Relaxed structures from a DFT study of an O vacancy near the interface of HfO2/SiO2 on Si0.75Ge0.25(001) strained to Si

They can include metastable forms and reference structures, such as a clean host or a free molecule. Learned potentials proposed many of the starting structures, and made any amorphous part.

A periodic cell (Ge44H8Hf66O259Si200, charge -1, net moment 1 μB), relaxed in HSE06:
577
Lattice="10.8885 10.8885 0 -10.8885 10.8885 0 1.0626 -0.3853 38.1647" pbc="T T T"
O -2.582 8.122 0.14
O -8.057 13.638 0.091
O 2.832 13.636 0.09
O -2.582 19.009 0.141
Si -1.423 9.259 0.214
Si -6.857 14.736 0.24
Si 4.031 14.735 0.238
Si -1.424 20.147 0.216
Si 1.585 1.734 0.339
Si 1.987 7.052 0.301
Si -6.836 9.379 0.288
Si 4.055 9.379 0.292
Si 1.585 12.622 0.338
Si 1.984 17.94 0.301
Si -3.694 6.975 0.411
Si -3.694 17.863 0.413
Si -1.769 3.553 0.504
Si -3.409 12.677 0.508
Si 7.48 12.676 0.508
Si -1.77 14.442 0.504
Si 0.233 8.128 1.511
Si 0.232 19.016 1.513
Si 3.045 5.491 1.646
Ge -5.317 8.172 1.636
Ge 5.573 8.171 1.641
Ge -8.077 10.932 1.554
Si -2.397 10.923 1.645
Ge 2.811 10.931 1.555
Si 8.491 10.922 1.647
Si -5.23 13.65 1.627
Si 5.658 13.65 1.626
Si 3.045 16.379 1.644
Ge -2.601 5.376 1.743
Ge -2.601 16.264 1.745
Ge 0.049 2.744 1.77
Ge 0.048 13.632 1.768
Si -6.611 12.248 2.943
Si 4.277 12.248 2.943
Ge 1.533 4.202 3.004
Si -1.091 6.774 2.959
Si -9.389 9.514 2.978
Si 1.498 9.513 2.979
Ge -3.894 9.602 2.978
Ge 6.997 9.602 2.983
Ge 1.532 15.09 3.002
Si -1.092 17.662 2.962
Si -3.995 4.085 3.141
Si -6.574 6.792 3.108
Si 4.315 6.791 3.112
Si -3.996 14.973 3.143
Si -1.141 1.28 3.177
Si -1.142 12.168 3.176
Ge -2.503 8.142 4.342
Ge -2.502 19.029 4.349
Si -2.564 2.703 4.426
Si 0.174 5.495 4.441
Si -7.998 8.188 4.37
Si 2.89 8.187 4.372
Si -5.299 10.918 4.38
Si 5.589 10.919 4.382
Ge -7.977 13.609 4.357
Si -2.565 13.591 4.426
Ge 2.91 13.609 4.356
Si 0.176 16.383 4.442
Si -5.264 5.463 4.515
Si 5.625 5.461 4.52
Si -10.652 10.831 4.475
Si 0.234 10.831 4.474
Si 1.566 1.355 5.803
Si -1.18 4.083 5.78
Si 4.234 4.091 5.783
Si -3.869 6.819 5.816
Si 1.541 6.842 5.752
Si 7.019 6.817 5.823
Si -6.628 9.537 5.767
Si -1.176 9.507 5.769
Si 4.26 9.536 5.769
Si 9.72 9.505 5.772
Si -3.938 12.246 5.751
Si 1.564 12.243 5.801
Si 6.954 12.246 5.751
Si -1.181 14.972 5.78
Si 4.234 14.981 5.779
Si 1.543 17.732 5.751
Ge -2.561 10.879 7.136
Ge 8.331 10.876 7.132
Ge -5.303 13.592 7.146
Ge 5.586 13.596 7.141
Si 0.184 2.719 7.157
Si -2.511 5.459 7.167
Ge 2.876 5.463 7.158
Ge 0.151 8.138 7.165
Si -5.251 8.184 7.157
Si 5.633 8.182 7.162
Si -7.949 10.917 7.166
Si 2.937 10.919 7.164
Si 0.184 13.608 7.155
Si -2.506 16.347 7.173
Ge 2.879 16.356 7.155
Ge 0.159 19.024 7.171
Si -1.174 1.353 8.516
Ge -3.918 4.107 8.538
Si 1.514 4.088 8.548
Si -6.587 6.804 8.525
Si 4.289 6.804 8.53
Ge -9.346 9.558 8.543
Ge 1.532 9.562 8.535
Si -1.181 12.251 8.519
Ge -3.919 14.995 8.539
Si 1.514 14.98 8.54
Si -1.199 6.787 8.588
Si -3.914 9.528 8.561
Si 6.983 9.521 8.557
Si -6.627 12.246 8.587
Si 4.266 12.246 8.579
Si -1.192 17.676 8.596
Si 2.911 2.771 9.908
Si 0.167 5.431 9.937
Si 5.596 5.455 9.933
Ge -7.936 8.158 9.936
Si -2.558 8.176 9.935
Ge 2.927 8.162 9.934
Si 8.333 8.171 9.943
Si -5.233 10.906 9.941
Si 0.117 10.889 9.906
Si 5.661 10.901 9.924
Si 11.002 10.874 9.909
Ge 8.328 13.565 9.94
Si 2.921 13.672 9.891
Si 0.183 16.322 9.941
Si 5.602 16.346 9.938
Ge -2.552 13.582 9.951
Si 1.514 1.37 11.137
Si 1.522 12.282 11.123
Si -1.214 4.089 11.271
Si 4.275 4.102 11.348
Si -3.934 6.821 11.271
Si 1.52 6.795 11.301
Si 6.94 6.813 11.266
Si -6.556 9.547 11.291
Si -1.226 9.542 11.342
Si 4.338 9.539 11.263
Si -1.221 15.012 11.286
Si 4.283 14.987 11.349
Si 1.552 17.681 11.298
Si 9.672 9.528 11.353
Si -3.92 12.229 11.394
Si 6.984 12.199 11.388
Ge 0.108 2.615 12.548
Ge -7.996 10.948 12.53
Ge 2.93 10.982 12.486
Ge 0.147 13.556 12.535
Ge -2.587 5.46 12.668
Si 2.92 5.515 12.677
Ge -5.229 8.179 12.742
Si 0.176 8.173 12.662
Ge 5.631 8.166 12.724
Si 5.636 13.595 12.741
Ge -2.584 16.39 12.696
Si 2.953 16.413 12.692
Si 0.184 19.017 12.654
Si 8.273 10.806 12.806
Si -2.578 10.865 12.794
Si -5.259 13.619 12.765
Ge 1.524 4.043 13.849
Si 1.612 9.587 13.855
Ge 1.521 14.984 13.887
Si 1.56 20.439 13.908
Si -1.175 6.833 14.049
Si -6.642 12.202 14.048
Si 4.17 6.896 14.149
Si 9.72 12.141 14.07
Si -1.147 12.217 14.051
Si 4.264 12.197 14.056
Si -3.932 15.019 14.149
Si 6.958 14.971 14.132
Si -1.242 17.822 14.088
Si 4.211 17.793 14.182
Ge -3.876 9.513 14.338
Ge 7.028 9.371 14.363
Si 2.577 2.454 15.197
Si -0.007 5.185 15.192
Si 2.617 13.391 15.207
Si -0.043 16.16 15.189
Si -2.206 2.941 15.289
Si -7.658 8.765 15.348
Si 3.235 8.766 15.321
Si 0.524 11.07 15.278
Si -2.203 13.881 15.303
Si 0.44 0.098 15.359
Si -5.06 5.741 15.427
Si 5.84 5.834 15.364
Si -5.862 10.414 15.37
Si 5.059 10.38 15.35
Si -2.654 7.813 15.609
Si 9.084 8.713 15.587
O 1.488 1.352 15.668
O 1.541 12.27 15.715
O -1.111 4.084 15.76
O -1.11 15.02 15.768
O -3.839 6.731 15.871
H 0.749 5.793 16.306
H 0.743 16.736 16.303
O 3.04 3.255 16.538
O 8.143 13.092 16.648
O 3.063 14.168 16.563
O 0.29 10.255 16.69
O -2.708 13.096 16.651
O 2.459 8.655 16.801
H -5.616 10.841 16.778
H 5.26 10.815 16.764
O 5.289 5.579 16.896
O 5.137 16.256 16.857
O 2.519 19.541 16.857
O 0.419 21.244 16.889
O -2.001 8.045 17.109
O -1.934 18.963 17.16
Si 1.266 9.368 17.652
Si 1.367 20.267 17.761
O -4.394 14.467 18.025
Si 2.617 3.386 18.085
Si -3.013 13.631 18.142
Si 2.601 14.258 18.104
O 6.491 14.427 18.108
O 1.096 3.984 18.23
Si 5.365 4.708 18.242
O -0.836 5.906 18.169
Si 7.879 13.598 18.153
O 1.087 14.863 18.235
O -0.786 16.824 18.203
Si -1.099 7.493 18.343
Si 5.324 15.527 18.272
O 0.322 8.258 18.356
Si -1.037 18.416 18.383
O 0.407 19.156 18.448
O -1.636 3.459 18.628
O -1.652 14.387 18.633
O 3.858 4.267 18.685
O 2.68 12.784 18.738
Si -0.364 4.481 18.794
O 1.947 10.262 18.823
O -8.166 12.823 18.771
O 3.836 15.089 18.777
Si -0.36 15.385 18.807
O -8.784 10.24 18.925
O -3.42 12.432 19.128
O 7.506 12.373 19.116
O -4.955 5.582 19.446
O 5.965 5.572 19.474
Si 2.059 11.638 19.665
Si -8.753 11.658 19.705
O -1.867 7.741 19.783
O -1.828 18.637 19.82
O 0.562 12.156 20.049
O 0.614 1.243 20.055
O -4.222 10.102 20.131
O 6.702 10.066 20.141
O -0.161 4.707 20.372
Si 7.569 11.427 20.405
Si -3.359 11.464 20.405
O -0.152 15.579 20.39
O 9.162 11.14 20.613
O -1.769 11.158 20.609
Si -4.508 5.193 20.954
O 2.92 11.46 21.017
Si -4.505 16.069 20.983
O -7.897 11.516 21.061
Si -0.459 1.024 21.213
O -3.066 4.542 21.244
Si -0.498 11.92 21.215
O -3.065 15.421 21.276
Si -1.686 7.982 21.376
Hf -4.883 8.806 21.44
Si -1.678 18.871 21.409
Hf 6.012 8.79 21.451
O -5.615 15.046 21.61
O 5.279 15.056 21.594
O -4.515 6.662 21.663
O 6.371 6.651 21.688
O 3.254 5.768 21.839
O -0.529 8.943 21.771
O -3.82 12.115 21.802
O 7.098 12.089 21.794
O 3.25 16.657 21.834
O -0.542 19.844 21.832
Hf -1.171 4.459 21.976
Hf -1.168 15.349 21.989
O -0.834 2.407 22.055
O -6.72 8.236 22.061
O 4.164 8.235 22.057
O -0.853 13.297 22.07
O -1.565 6.572 22.228
O 7.852 8.542 22.215
O -3.035 8.554 22.188
O 1.566 7.713 22.309
O 2.854 14.042 22.327
O -1.558 17.457 22.256
O 1.569 18.61 22.317
O 2.844 3.166 22.363
Si 3.887 4.379 22.372
Si 3.888 15.264 22.351
O 0.197 0.287 22.501
Si 3.024 7.197 22.538
O 0.156 11.165 22.493
Si 3.025 18.086 22.537
O -5.445 10.252 22.742
O 5.429 10.254 22.731
Hf 3.134 11.928 22.92
Hf -7.744 11.938 22.971
O 0.387 4.808 23.312
Hf 0.702 9.239 23.285
O 0.392 15.695 23.319
Hf 0.716 20.134 23.31
O 2.598 9.966 23.442
Hf -3.311 6.628 23.476
O -8.272 9.964 23.458
Hf -3.308 17.518 23.496
Hf -4.303 11.742 23.688
Hf 6.586 11.736 23.675
O -5.986 12.837 23.749
O 4.893 12.818 23.724
O 1.588 1.83 23.908
O 1.588 12.712 23.877
O 3.843 4.615 24.025
O -4.418 5.005 23.988
O 3.843 15.488 24.008
O -4.417 15.895 24.001
Hf -0.446 1.551 24.106
O -2.035 4.867 24.105
Hf -0.448 12.434 24.108
O -2.031 15.751 24.126
O 3.348 7.219 24.211
O -5.001 7.6 24.218
O 5.884 7.607 24.225
O -2.48 12.871 24.173
O 8.412 12.879 24.161
O 3.355 18.097 24.21
Hf 1.844 3.841 24.345
Hf -6.427 9.187 24.283
Hf 4.45 9.196 24.282
Hf 1.847 14.72 24.337
O 0.573 7.833 24.818
O 0.581 18.719 24.831
Hf -0.467 6.037 24.885
O -2.165 7.438 24.939
O -0.246 10.613 24.894
O 10.642 10.619 24.898
Hf -0.46 16.924 24.893
O -2.158 18.328 24.954
O -4.667 10.158 25.061
O 6.225 10.157 25.05
Hf 5.046 5.924 25.163
O -7.173 11.236 25.239
O 3.716 11.219 25.231
Hf -3.385 14.497 25.185
Hf 7.503 14.497 25.176
Hf 5.044 16.802 25.152
O 0.111 3.072 25.425
O 0.12 13.95 25.421
O 1.372 5.492 25.62
O 1.379 16.372 25.621
O -4.31 12.566 25.7
O 6.577 12.566 25.682
Hf -6.346 13.084 25.884
Hf 4.539 13.073 25.857
O 2.717 3.015 26.061
O 2.717 13.893 26.052
O -5.298 14.902 26.109
O 5.586 14.893 26.095
Hf 2.155 7.321 26.169
O -7.177 8.779 26.184
O 3.71 8.777 26.186
Hf 2.163 18.205 26.174
O -4.191 6.266 26.494
O 6.701 6.27 26.503
O 3.751 6.03 26.674
O -2.277 9.764 26.681
O 8.613 9.765 26.685
O 3.759 16.913 26.673
O -1.105 5.997 26.763
O -1.096 16.884 26.772
Hf -2.588 7.577 26.938
Hf 8.305 7.578 26.949
Hf -0.359 10.427 26.947
Hf -4.058 10.645 26.919
Hf 6.831 10.643 26.91
O 1.461 0.773 27.021
O 1.282 9.12 27.034
Hf 10.532 10.428 26.95
O 1.459 11.659 27.018
O 1.285 20.009 27.037
O -2.903 3.751 27.074
Hf -7.864 10.471 27.072
Hf 3.024 10.471 27.071
O -2.899 14.641 27.081
O -0.956 1.454 27.208
O -0.958 12.342 27.206
Hf 0.937 2.711 27.319
Hf 0.939 13.597 27.319
O -6.192 11.785 27.519
O 4.694 11.79 27.507
O -4.384 8.824 27.726
O 6.504 8.826 27.723
Hf -4.377 4.915 28.059
Hf -4.377 15.802 28.065
O 1.941 6.901 28.229
O -0.914 7.93 28.18
O 1.948 17.789 28.23
O -0.911 18.819 28.188
O 7.261 12.026 28.341
O -0.503 3.912 28.362
O -3.624 12.023 28.352
O -0.499 14.798 28.365
O 2.238 3.784 28.483
Hf -2.013 13.383 28.545
Hf 8.873 13.384 28.541
O 2.242 14.668 28.48
O -5.981 14.564 28.635
O 4.908 14.571 28.634
Hf 3.376 5.467 28.654
O -2.863 6.169 28.707
Hf 3.381 16.352 28.654
O -2.86 17.057 28.713
Hf -0.932 5.855 28.904
Hf -0.929 16.741 28.909
O -5.671 6.395 29.01
O 5.216 6.395 29.01
O -8.113 9.715 29.037
O 2.772 9.714 29.035
O -0.267 10.324 29.028
O 10.625 10.325 29.03
Hf 0.83 8.506 29.136
Hf 0.834 19.394 29.138
Hf -5.292 12.765 29.368
Hf 5.594 12.767 29.359
O 0.92 1.865 29.522
Hf 5.765 8.333 29.55
O 0.919 12.751 29.519
Hf -5.123 8.332 29.552
O -3.591 14.346 29.575
O 7.296 14.347 29.57
O -5.482 10.484 29.819
O 5.403 10.484 29.811
O -7.159 12.393 30.061
O 3.728 12.394 30.055
O 0.174 6.931 30.271
O 0.181 17.818 30.273
Hf 2.355 2.967 30.362
O -1.62 12.754 30.433
O 9.266 12.753 30.429
Hf 2.353 13.854 30.361
O 2.893 5.102 30.537
O -3.512 8.209 30.535
O 7.375 8.212 30.532
O 2.891 15.988 30.536
Hf -7.279 10.364 30.687
Hf 3.609 10.364 30.684
Hf 0.002 11.367 30.742
Hf 10.892 11.368 30.743
O -1.349 4.64 30.915
O -1.348 15.529 30.916
O 0.897 9.351 31.044
O 0.9 20.239 31.046
O -6.477 8.478 31.059
O 4.412 8.48 31.057
O -5.037 13.378 31.409
O 5.851 13.376 31.404
Hf -2.961 14.121 31.563
Hf 7.927 14.12 31.559
O 1.945 0.836 31.761
O 1.061 3.679 31.823
O 1.945 11.726 31.758
O 1.061 14.566 31.824
Si -0.308 4.485 32.128
Si -3.177 8.398 32.1
Si 7.712 8.4 32.098
Si -0.308 15.374 32.13
O 3.507 3.38 32.221
O -3.82 4.914 32.24
O 3.507 14.267 32.219
O -3.819 15.803 32.242
Hf 0.269 7.857 32.303
Hf 0.27 18.745 32.303
O 2.395 7.207 32.419
O -1.72 7.834 32.356
O -1.011 10.974 32.436
O 9.878 10.977 32.436
O 2.395 18.094 32.42
O -1.719 18.724 32.352
O -3.423 9.941 32.482
O 7.466 9.943 32.48
Hf 2.513 5.18 32.617
Hf 2.514 16.067 32.616
Si -6.063 13.48 32.675
Si 4.826 13.479 32.672
O 0.35 5.802 32.773
O -3.075 12.583 32.792
O 7.812 12.584 32.79
O 0.351 16.69 32.775
O -4.383 7.58 32.914
O 6.506 7.582 32.913
O -7.676 9.832 32.863
O 3.21 9.832 32.86
O -6.642 12 33.037
O 4.248 11.998 33.033
O 4.729 5.946 33.099
Hf -6.835 7.944 33.125
Hf 4.052 7.945 33.124
Si -2.478 11.125 33.087
Si 8.41 11.127 33.086
Si 2.74 11.354 33.148
O 4.729 16.833 33.099
O -1.119 3.574 33.234
Si -4.512 5.931 33.249
Si 6.376 5.933 33.249
Si -8.149 11.354 33.151
O -1.119 14.463 33.235
O -5.468 14.192 34.014
O 5.421 14.189 34.011
O 0.289 8.706 34.095
O 0.288 19.594 34.095
O 1.912 0.773 34.462
O 1.912 11.663 34.459
O 2.44 5.191 34.575
O 2.439 16.077 34.575
O -3.706 5.831 34.66
O -2.628 10.941 34.708
O 8.26 10.942 34.706
O -3.707 16.722 34.662
Si -0.911 3.416 34.896
Si -0.912 14.305 34.897
O 3.415 7.597 34.976
O 3.415 18.483 34.977
O 0.615 2.869 35.235
O 0.614 13.758 35.235
O -1.267 4.891 35.433
O -1.632 7.445 35.403
O -2.1 13.37 35.422
O 8.789 13.37 35.422
O -1.268 15.78 35.434
O -1.633 18.334 35.404
O 3.478 2.515 35.489
Si -0.139 8.121 35.528
O 3.478 13.403 35.487
Si -5.787 13.663 35.54
Si 5.102 13.662 35.538
Si -0.14 19.01 35.528
Si 1.948 1.939 35.597
Si -2.409 6.043 35.625
Si 2.438 6.437 35.599
Si 1.947 12.827 35.596
Si -2.41 16.933 35.626
Si 2.437 17.324 35.599
Si -3.091 12.112 35.719
Si 7.799 12.112 35.719
O -4.701 12.438 35.657
O 6.189 12.438 35.657
O 0.932 6.965 35.872
O 0.931 17.853 35.871
O -0.085 9.185 36.782
O -5.457 14.646 36.797
O 5.43 14.645 36.795
O -0.085 20.072 36.783
O 1.857 1.237 37.049
O 1.858 12.124 37.047
O 2.832 5.86 37.067
O -3.032 5.973 37.118
O 2.829 16.747 37.068
O -3.032 16.862 37.119
H -5.128 9.567 37.243
H 5.766 9.568 37.249
O -2.788 11.651 37.224
O 8.102 11.651 37.224
H -0.222 3.601 37.346
H -0.224 14.491 37.345
O -6.888 7.899 37.98
O 4.005 7.898 37.981
